Computed properties of Zr2CuAg3Si4 (C222)

This crystal was modelled from ZrCu2Si2 (I4/mmm; itself a constructed crystal) by replacing 75% of the Cu by Ag in an ordered pattern.

How was it computed?
We optimised the atoms and lattice with plane-wave r2SCAN in VASP, keeping the symmetry. For comparison we relaxed it with PBEsol (VASP), the machine-learned potential PET-OMAD-S and optPBE-vdW (VASP).

Computing times, on virtual CPUs of a shared Intel Xeon server
Method | k-points | One run
r2SCAN (VASP) | 7×6×7 | not given
r2SCAN (GPAW) | 7×6×7 | 3.1 min on 8 CPUs
PBEsol (VASP) | 7×6×7 | not given
optPBE-vdW (VASP) | 7×6×7 | not given
PET-OMAD-S | n/a | under 1 s on 1 CPU
One run is the wall time to compute the 10-atom cell from scratch, at fixed geometry with those k-points, plus any analysis of its bands, orbitals and charges, which differs between methods.

optPBE-vdW is a nonlocal van der Waals functional whose exchange was fitted to molecular dimers. The density of states is a broadened average over interpolated bands, and can be 20% or more from the value at the Fermi level itself.

Where are the atoms?
The crystal is orthorhombic (C222). Its primitive cell in POSCAR format:
Zr2CuAg3Si4
1.0
3.8662 3.8662 0
3.8742 -3.8742 0
-1.9331 -1.9331 -5.4457
Si Ag Cu Zr
4 3 1 2
Direct
0.0927 0.4897 0.2064
0.6138 0.0103 0.2064
0.3862 0.0103 0.7936
0.9073 0.4897 0.7936
0 0.75 0.5
0.5 0.25 0.5
0.5 0.75 0.5
0 0.25 0.5
0 0.9991 0
0.5 0.5009 0

What does the calculation predict?
Formation energy (eV/atom): r2SCAN gives −0.231, PBEsol gives −0.313, PET-OMAD-S gives −0.323, optPBE-vdW gives −0.157
Volume per atom (Å³): r2SCAN gives 16.31, PBEsol gives 15.98, PET-OMAD-S gives 15.97, optPBE-vdW gives 16.82
Bulk modulus (GPa): PET-OMAD-S gives 134
Density of states within 0.4 eV of E_F (states/eV per atom): r2SCAN gives 0.28, PBEsol gives 0.30, optPBE-vdW gives 0.34

It has no band gap in r2SCAN.

What is known of its stability?
At 0 K, PET-OMAD-S finds no imaginary vibration in a supercell of 80 atoms. Its r2SCAN energy of mixing from ZrCu2Si2 and ZrAg2Si2 in the I4/mmm structure is +23 meV/atom.